Relaxed structures: P-3m1 Pr2O2Se(01-11) on F-43m CdTe(110)

5 cells of Pr2O2Se(01-11) on 5 of CdTe(110), with [1-213] along [1-1-2]; the film is strained by −1.3% and −4.0% in the plane and +2.1% along its normal. The learned potential PET-MAD placed the film on the substrate, for up to three pairs of terminations. DFT then relaxed up to 6 Å on each side of the interface, with the rest of the substrate held and the rest of the film rigid, and the same atoms of each slab alone.

The interface (50 Cd, 60 O, 60 Pr, 30 Se and 50 Te atoms), relaxed in r2SCAN+rVV10:
250
Lattice="4.6152 6.5269 0 -13.8457 13.0538 0 0 0 56" pbc="T T F"
Te -4.618 5.041 7.493
Te -0.002 5.041 7.493
Te -9.233 11.568 7.493
Te -4.618 11.568 7.493
Te -9.233 18.095 7.493
Cd -2.311 3.733 8.3
Cd 2.304 3.733 8.3
Cd -6.927 10.26 8.3
Cd -2.311 10.26 8.3
Cd -6.927 16.787 8.3
Cd -4.616 6.459 9.913
Cd -0.001 6.459 9.913
Cd -9.231 12.986 9.913
Cd -4.616 12.986 9.913
Cd -9.232 19.512 9.913
Te -6.926 8.105 10.042
Te -2.31 8.105 10.042
Te 2.305 8.105 10.042
Te -11.541 14.632 10.042
Te -6.926 14.632 10.042
Cd -2.308 3.264 12.304
Cd 2.308 3.263 12.304
Te -4.615 4.895 12.304
Te 0 4.895 12.304
Cd -6.923 9.79 12.304
Cd -2.308 9.79 12.304
Te -9.23 11.422 12.304
Te -4.615 11.422 12.304
Cd -6.923 16.317 12.304
Te -9.23 17.949 12.304
Cd 0 0 14.611
Cd -4.615 6.527 14.611
Cd 0 6.527 14.611
Te -6.923 8.159 14.611
Te -2.308 8.159 14.611
Te 2.308 8.159 14.611
Cd -9.23 13.054 14.611
Cd -4.615 13.054 14.611
Te -11.538 14.686 14.611
Te -6.923 14.686 14.611
Cd -2.308 3.264 16.919
Cd 2.308 3.263 16.919
Te -4.615 4.895 16.919
Te 0 4.895 16.919
Cd -6.923 9.79 16.919
Cd -2.308 9.79 16.919
Te -9.23 11.422 16.919
Te -4.615 11.422 16.919
Cd -6.923 16.317 16.919
Te -9.23 17.949 16.919
Cd 0 0 19.227
Cd -4.615 6.527 19.227
Cd 0 6.527 19.227
Te -6.923 8.159 19.227
Te -2.308 8.159 19.227
Te 2.308 8.159 19.227
Cd -9.23 13.054 19.227
Cd -4.615 13.054 19.227
Te -11.538 14.686 19.227
Te -6.923 14.686 19.227
Cd -2.308 3.264 21.534
Cd 2.308 3.263 21.534
Te -4.615 4.895 21.534
Te 0 4.895 21.534
Cd -6.923 9.79 21.534
Cd -2.308 9.79 21.534
Te -9.23 11.422 21.534
Te -4.615 11.422 21.534
Cd -6.923 16.317 21.534
Te -9.23 17.949 21.534
Cd 0 0 23.842
Cd -4.615 6.527 23.842
Cd 0 6.527 23.842
Te -6.923 8.159 23.842
Te -2.308 8.159 23.842
Te 2.308 8.159 23.842
Cd -9.23 13.054 23.842
Cd -4.615 13.054 23.842
Te -11.538 14.686 23.842
Te -6.923 14.686 23.842
Cd -11.346 16.398 26.036
Cd -2.308 3.344 26.069
Te -4.761 4.772 26.135
Te 0.086 4.837 26.08
Cd -6.794 9.83 26.124
Te -9.154 11.361 26.106
Cd -6.904 16.362 26.077
Te -9.137 18.08 26.22
Cd -2.456 9.612 26.285
Te -4.551 11.539 26.299
Cd 0.072 6.96 27.847
Cd -4.629 13.589 28.326
Te -11.304 14.763 28.261
Cd 0.131 0.354 28.378
Cd -4.975 6.365 28.404
Te 2.366 8.392 28.405
Cd -9.183 12.964 28.396
Te -2.474 7.829 28.507
Te -7.043 14.912 28.458
Te -6.85 8.469 28.599
O -5.537 5.841 30.576
O -4.671 13.588 30.721
O -1.998 4.587 30.904
Se -9.633 11.775 30.911
O 1.614 3.276 31.051
Se -13.458 13.02 31.186
O -8.543 14.886 31.22
Pr -0.581 2.917 31.533
Pr -3.173 12.029 31.515
Pr -6.908 13.337 31.497
Pr -10.751 14.654 31.54
Pr -4.16 4.205 31.552
Se -5.873 10.592 31.64
Pr -4.884 7.828 31.748
Se 1.352 7.893 31.749
Pr -8.542 9.067 31.685
Se -2.225 9.298 31.778
Pr -7.708 16.847 31.844
Pr -1.287 6.499 31.918
Pr 2.386 5.156 31.997
O -7.043 7.456 32.601
O -6.068 15.301 32.618
O -3.515 6.194 32.699
O 0.15 4.871 32.776
O -9.923 16.637 32.754
O -0.708 2.396 33.895
O 0.234 10.309 33.92
O -3.447 11.651 33.875
O -7.178 12.912 33.856
O -10.896 14.128 33.886
Pr 1.673 8.629 34.715
Pr -1.991 9.964 34.715
Pr -5.661 11.263 34.674
Pr -9.357 12.563 34.721
Pr -13.093 13.845 34.734
Se -4.659 8.504 34.843
Se -8.341 9.81 34.773
Se -7.415 17.607 34.801
Se 2.713 5.843 34.921
Se -0.99 7.172 34.91
Pr 0.025 4.382 35.043
Pr -3.648 5.726 35.032
Pr -7.306 7.043 34.988
Pr -6.372 14.842 34.97
Pr -10.102 16.123 35.017
O 1.536 2.719 35.833
O -2.166 4.051 35.842
O -1.242 11.918 35.844
O -4.915 13.211 35.819
O -8.597 14.485 35.825
O 1.499 8.203 37.097
O -2.194 9.509 37.097
O -5.886 10.814 37.097
O -9.578 12.12 37.097
O -13.27 13.425 37.097
Pr 2.974 6.564 37.915
Pr -0.718 7.87 37.915
Pr -4.41 9.175 37.915
Pr -8.102 10.481 37.915
Pr -11.794 11.786 37.915
Se 0.314 5.099 38.056
Se -3.378 6.405 38.056
Se -7.07 7.71 38.056
Se -6.147 15.542 38.056
Se -9.839 16.848 38.056
Pr 1.343 2.33 38.197
Pr -2.349 3.635 38.197
Pr -1.426 11.468 38.197
Pr -5.118 12.773 38.197
Pr -8.81 14.078 38.197
O -0.872 1.998 39.017
O 0.051 9.83 39.017
O -3.641 11.136 39.017
O -7.334 12.441 39.017
O -11.026 13.746 39.017
O 2.804 6.149 40.291
O -0.888 7.454 40.291
O -4.58 8.759 40.291
O -8.273 10.065 40.291
O -11.965 11.37 40.291
Pr 0.588 5.815 41.109
Pr -3.105 7.12 41.109
Pr -6.797 8.426 41.109
Pr -5.874 16.258 41.109
Pr -9.566 17.564 41.109
Se 1.619 3.045 41.25
Se -2.073 4.35 41.25
Se -5.765 5.655 41.25
Se -4.842 13.488 41.25
Se -8.534 14.793 41.25
Pr -1.044 1.581 41.392
Pr -0.12 9.413 41.392
Pr -3.813 10.718 41.392
Pr -7.505 12.024 41.392
Pr -11.197 13.329 41.392
O 1.356 7.776 42.211
O -2.336 9.081 42.211
O -6.028 10.386 42.211
O -9.72 11.692 42.211
O -13.413 12.997 42.211
O 0.417 5.399 43.486
O -3.275 6.705 43.486
O -6.967 8.01 43.486
O -6.044 15.842 43.486
O -9.736 17.148 43.486
Pr 1.891 3.737 44.291
Pr -1.802 5.043 44.291
Pr -5.494 6.348 44.291
Pr -4.571 14.18 44.291
Pr -8.263 15.486 44.291
Se -0.781 2.261 44.453
Se 0.142 10.093 44.453
Se -3.55 11.399 44.453
Se -7.242 12.704 44.453
Se -10.935 14.009 44.453
Pr 1.173 7.329 44.635
Pr -2.519 8.634 44.635
Pr -6.211 9.94 44.635
Pr -9.903 11.245 44.635
Pr -8.98 19.077 44.635
O 2.651 5.688 45.463
O -1.041 6.993 45.463
O -4.733 8.298 45.463
O -8.426 9.604 45.463
O -7.503 17.436 45.463
O 1.69 3.274 46.608
O -2.002 4.579 46.608
O -5.694 5.885 46.608
O -4.771 13.717 46.608
O -8.464 15.022 46.608
Pr -0.508 2.95 47.428
Pr -4.2 4.255 47.428
Pr -3.277 12.088 47.428
Pr -6.969 13.393 47.428
Pr -10.662 14.698 47.428
Pr 2.435 5.21 47.852
Pr -1.257 6.516 47.852
Pr -4.949 7.821 47.852
Pr -8.641 9.127 47.852
Pr -7.718 16.959 47.852
Se 1.452 8.058 47.952
Se -2.24 9.363 47.952
Se -5.932 10.669 47.952
Se -9.624 11.974 47.952
Se -13.317 13.279 47.952
O 0.21 4.845 48.458
O -3.482 6.15 48.458
O -7.174 7.456 48.458
O -6.251 15.288 48.458
O -9.943 16.593 48.458

The strained slab of P-3m1 Pr2O2Se(01-11) alone (60 O, 60 Pr and 30 Se atoms), relaxed in r2SCAN+rVV10:
150
Lattice="4.6152 6.5269 0 -13.8457 13.0538 0 0 0 30.72" pbc="T T F"
O 1.763 3.314 6.588
O -1.929 4.62 6.588
O -5.622 5.925 6.588
O -4.699 13.757 6.588
O -8.391 15.063 6.588
Pr -0.453 2.962 7.237
Pr -4.145 4.267 7.237
Se 1.447 7.937 7.167
Se -2.245 9.243 7.168
Se -5.937 10.548 7.167
Se -9.629 11.854 7.168
Pr -3.222 12.1 7.237
Se -13.321 13.159 7.168
Pr -6.914 13.405 7.237
Pr -10.606 14.71 7.237
Pr 2.485 5.202 7.645
Pr -1.207 6.508 7.645
Pr -4.899 7.813 7.645
Pr -8.592 9.118 7.645
Pr -7.669 16.951 7.645
O 0.286 4.879 8.457
O -3.406 6.184 8.457
O -7.098 7.49 8.457
O -6.175 15.322 8.457
O -9.867 16.628 8.457
O -0.687 2.454 9.58
O 0.236 10.286 9.581
O -3.456 11.591 9.581
O -7.148 12.897 9.581
O -10.84 14.202 9.581
Pr 1.715 8.637 10.391
Pr -1.977 9.943 10.391
Pr -5.669 11.248 10.391
Pr -9.361 12.554 10.391
Pr -13.054 13.859 10.391
Se 2.742 5.871 10.6
Se -0.95 7.177 10.6
Se -4.643 8.482 10.6
Se -8.335 9.787 10.6
Se -7.412 17.62 10.6
Pr 0.071 4.393 10.751
Pr -3.621 5.698 10.751
Pr -7.314 7.004 10.751
Pr -6.39 14.836 10.751
Pr -10.083 16.141 10.751
O 1.55 2.735 11.536
O -2.142 4.04 11.536
O -1.219 11.872 11.536
O -4.911 13.178 11.536
O -8.603 14.483 11.536
O 1.52 8.206 12.808
O -2.172 9.512 12.808
O -5.864 10.817 12.808
O -9.556 12.122 12.808
O -13.248 13.428 12.808
Pr 2.996 6.567 13.627
Pr -0.696 7.873 13.627
Pr -4.388 9.178 13.627
Pr -8.08 10.484 13.627
Pr -11.773 11.789 13.627
Se 0.336 5.102 13.768
Se -3.356 6.408 13.768
Se -7.048 7.713 13.768
Se -6.125 15.545 13.768
Se -9.818 16.851 13.768
Pr 1.365 2.333 13.909
Pr -2.327 3.638 13.909
Pr -1.404 11.47 13.909
Pr -5.096 12.776 13.909
Pr -8.788 14.081 13.909
O -0.851 2.001 14.728
O 0.073 9.833 14.728
O -3.62 11.139 14.728
O -7.312 12.444 14.728
O -11.004 13.749 14.728
O 2.826 6.151 16.003
O -0.867 7.457 16.003
O -4.559 8.762 16.003
O -8.251 10.068 16.003
O -11.943 11.373 16.003
Pr 0.609 5.818 16.821
Pr -3.083 7.123 16.821
Pr -6.775 8.429 16.821
Pr -5.852 16.261 16.821
Pr -9.544 17.566 16.821
Se 1.641 3.047 16.962
Se -2.051 4.353 16.962
Se -5.743 5.658 16.962
Se -4.82 13.491 16.962
Se -8.512 14.796 16.962
Pr -1.022 1.583 17.103
Pr -0.099 9.416 17.103
Pr -3.791 10.721 17.103
Pr -7.483 12.026 17.103
Pr -11.175 13.332 17.103
O 1.378 7.778 17.923
O -2.314 9.084 17.923
O -6.006 10.389 17.923
O -9.699 11.695 17.923
O -13.391 13 17.923
O 0.439 5.402 19.198
O -3.253 6.707 19.198
O -6.945 8.013 19.198
O -6.022 15.845 19.198
O -9.715 17.151 19.198
Pr 1.912 3.74 20.003
Pr -1.78 5.045 20.003
Pr -5.472 6.351 20.003
Pr -4.549 14.183 20.003
Pr -8.241 15.489 20.003
Se -0.759 2.264 20.165
Se 0.164 10.096 20.165
Se -3.529 11.401 20.165
Se -7.221 12.707 20.165
Se -10.913 14.012 20.165
Pr 1.195 7.332 20.347
Pr -2.497 8.637 20.347
Pr -6.189 9.943 20.347
Pr -9.882 11.248 20.347
Pr -8.959 19.08 20.347
O 2.673 5.69 21.174
O -1.02 6.996 21.174
O -4.712 8.301 21.174
O -8.404 9.607 21.174
O -7.481 17.439 21.174
O 1.712 3.277 22.32
O -1.98 4.582 22.32
O -5.673 5.888 22.32
O -4.75 13.72 22.32
O -8.442 15.025 22.32
Pr -0.486 2.953 23.14
Pr -4.178 4.258 23.14
Pr -3.255 12.091 23.14
Pr -6.947 13.396 23.14
Pr -10.64 14.701 23.14
Pr 2.457 5.213 23.563
Pr -1.235 6.519 23.563
Pr -4.927 7.824 23.563
Pr -8.619 9.13 23.563
Pr -7.696 16.962 23.563
Se 1.474 8.061 23.664
Se -2.218 9.366 23.664
Se -5.91 10.671 23.664
Se -9.603 11.977 23.664
Se -13.295 13.282 23.664
O 0.232 4.848 24.17
O -3.46 6.153 24.17
O -7.153 7.459 24.17
O -6.229 15.291 24.17
O -9.922 16.596 24.17
